Relaxed crystal structures

KNa2BiCl6 (R3), relaxed in HSEsol:
{"group": "R3", "cell": {"a": 7.162, "c": 19.169}, "sites": [["K", "3a", 0, 0, 0], ["Na", "3a", 0, 0, 0.2004], ["Na", "3a", 0, 0, 0.7153], ["Bi", "3a", 0, 0, 0.5162], ["Cl", "9b", 0.0111, 0.3491, 0.7809], ["Cl", "9b", 0.0744, 0.7107, 0.2731]]}

BiMg2O2(PO4) (Cmcm), relaxed in HSEsol:
{"group": "Cmcm", "cell": {"a": 7.76, "b": 11.844, "c": 5.242}, "sites": [["Bi", "4c", 0, 0.0967, 0.25], ["Mg", "8g", 0.3046, 0.0962, 0.75], ["P", "4c", 0.5, 0.1977, 0.25], ["O", "8e", 0.1697, 0, 0], ["O", "8f", 0.5, 0.123, 0.4923], ["O", "8g", 0.3378, 0.2689, 0.25]]}

Na3Bi2(PO4)3 (P63/m), relaxed in HSEsol:
{"group": "P6_3/m", "cell": {"a": 9.466, "c": 6.975}, "sites": [["Bi", "4f", "1/3", "2/3", -0.0019], ["Na", "6h", 0.2666, 0.9968, 0.25], ["P", "6h", 0.4047, 0.3663, 0.25], ["O", "6h", 0.3496, 0.4953, 0.25], ["O", "6h", 0.5966, 0.4595, 0.25], ["O", "12i", 0.355, 0.266, 0.0675]]}

K3Bi2(PO4)3 (P-3), relaxed in HSEsol:
{"group": "P-3", "cell": {"a": 9.651, "c": 7.503}, "sites": [["Bi", "2d", "1/3", "2/3", 0.9871], ["Bi", "2d", "1/3", "2/3", 0.4805], ["K", "6g", 0.2367, 0.9698, 0.2273], ["P", "6g", 0.4064, 0.376, 0.261], ["O", "6g", 0.3677, 0.5148, 0.2682], ["O", "6g", 0.5834, 0.452, 0.1913], ["O", "6g", 0.2943, 0.252, 0.1312], ["O", "6g", 0.4051, 0.3094, 0.4454]]}

Sr3Bi2Si3O12 (P-3), relaxed in HSEsol:
{"group": "P-3", "cell": {"a": 9.676, "c": 7.262}, "sites": [["Bi", "2d", "1/3", "2/3", 0.984], ["Bi", "2d", "1/3", "2/3", 0.4726], ["Sr", "6g", 0.2521, 0.9699, 0.2151], ["Si", "6g", 0.3916, 0.3661, 0.2695], ["O", "6g", 0.3386, 0.5027, 0.2603], ["O", "6g", 0.5749, 0.453, 0.186], ["O", "6g", 0.2665, 0.2243, 0.1359], ["O", "6g", 0.3928, 0.2977, 0.4704]]}

Ba3Bi2Si3O12 (P-3), relaxed in HSEsol:
{"group": "P-3", "cell": {"a": 9.862, "c": 7.491}, "sites": [["Bi", "2d", "1/3", "2/3", 0.9943], ["Bi", "2d", "1/3", "2/3", 0.4786], ["Ba", "6g", 0.2576, 0.9778, 0.2302], ["Si", "6g", 0.3951, 0.3664, 0.2602], ["O", "6g", 0.3663, 0.5161, 0.2774], ["O", "6g", 0.5716, 0.4409, 0.171], ["O", "6g", 0.263, 0.2388, 0.1296], ["O", "6g", 0.3952, 0.281, 0.4441]]}

Li3BiF6 (P63/m), relaxed in HSEsol:
{"group": "P6_3/m", "cell": {"a": 8.872, "c": 3.506}, "sites": [["Li", "6h", 0.3261, 0.0568, 0.25], ["Bi", "2c", "1/3", "2/3", 0.25], ["F", "6h", 0.1639, 0.8214, 0.25], ["F", "6h", 0.5633, 0.1329, 0.25]]}

Ba3Bi2Si3O12 (P21/m), relaxed in HSEsol:
{"group": "P2_1/m", "cell": {"a": 9.966, "b": 7.33, "c": 9.753, "beta": 119.98}, "sites": [["Ba", "4f", 0.6793, -0.0025, 0.3431], ["Ba", "2e", 0.9927, 0.25, 0.237], ["Bi", "2e", 0.2723, 0.25, 0.0039], ["Bi", "2e", 0.727, 0.25, 0.7336], ["Si", "2e", 0.3767, 0.25, 0.3803], ["Si", "2e", 0.0258, 0.25, 0.6579], ["Si", "2e", 0.6088, 0.25, 0.9816], ["O", "2e", 0.4792, 0.25, 0.2961], ["O", "2e", 0.8372, 0.25, 0.5695], ["O", "2e", 0.6959, 0.25, 0.1697], ["O", "2e", 0.4909, 0.25, 0.5764], ["O", "2e", 0.0833, 0.25, 0.5298], ["O", "2e", 0.418, 0.25, 0.9076], ["O", "4f", 0.2685, 0.0686, 0.3392], ["O", "4f", 0.1052, 0.0803, 0.782], ["O", "4f", 0.6496, 0.0744, 0.9061]]}

Ba3Bi2Si3O12 (P-1), relaxed in HSEsol:
{"group": "P-1", "cell": {"a": 9.926, "b": 7.623, "c": 9.771, "alpha": 88.39, "beta": 120.03, "gamma": 89.89}, "sites": [["Ba", "2i", 0.6742, 0.9992, 0.3564], ["Ba", "2i", 0.6798, 0.5, 0.3288], ["Ba", "2i", 0.9902, 0.2573, 0.2423], ["Bi", "2i", 0.2673, 0.2148, -0.0004], ["Bi", "2i", 0.7281, 0.2847, 0.7327], ["Si", "2i", 0.3763, 0.2669, 0.3803], ["Si", "2i", 0.0248, 0.2509, 0.6553], ["Si", "2i", 0.6041, 0.2283, 0.9804], ["O", "2i", 0.4771, 0.264, 0.2943], ["O", "2i", 0.8354, 0.2534, 0.5598], ["O", "2i", 0.6934, 0.2378, 0.1678], ["O", "2i", 0.491, 0.2666, 0.5758], ["O", "2i", 0.0925, 0.2449, 0.5356], ["O", "2i", 0.4134, 0.2444, 0.9033], ["O", "2i", 0.2621, 0.1046, 0.3425], ["O", "2i", 0.2683, 0.4484, 0.3364], ["O", "2i", 0.0979, 0.0826, 0.7844], ["O", "2i", 0.0994, 0.4152, 0.7722], ["O", "2i", 0.6359, 0.0478, 0.9135], ["O", "2i", 0.6528, 0.3855, 0.8976]]}
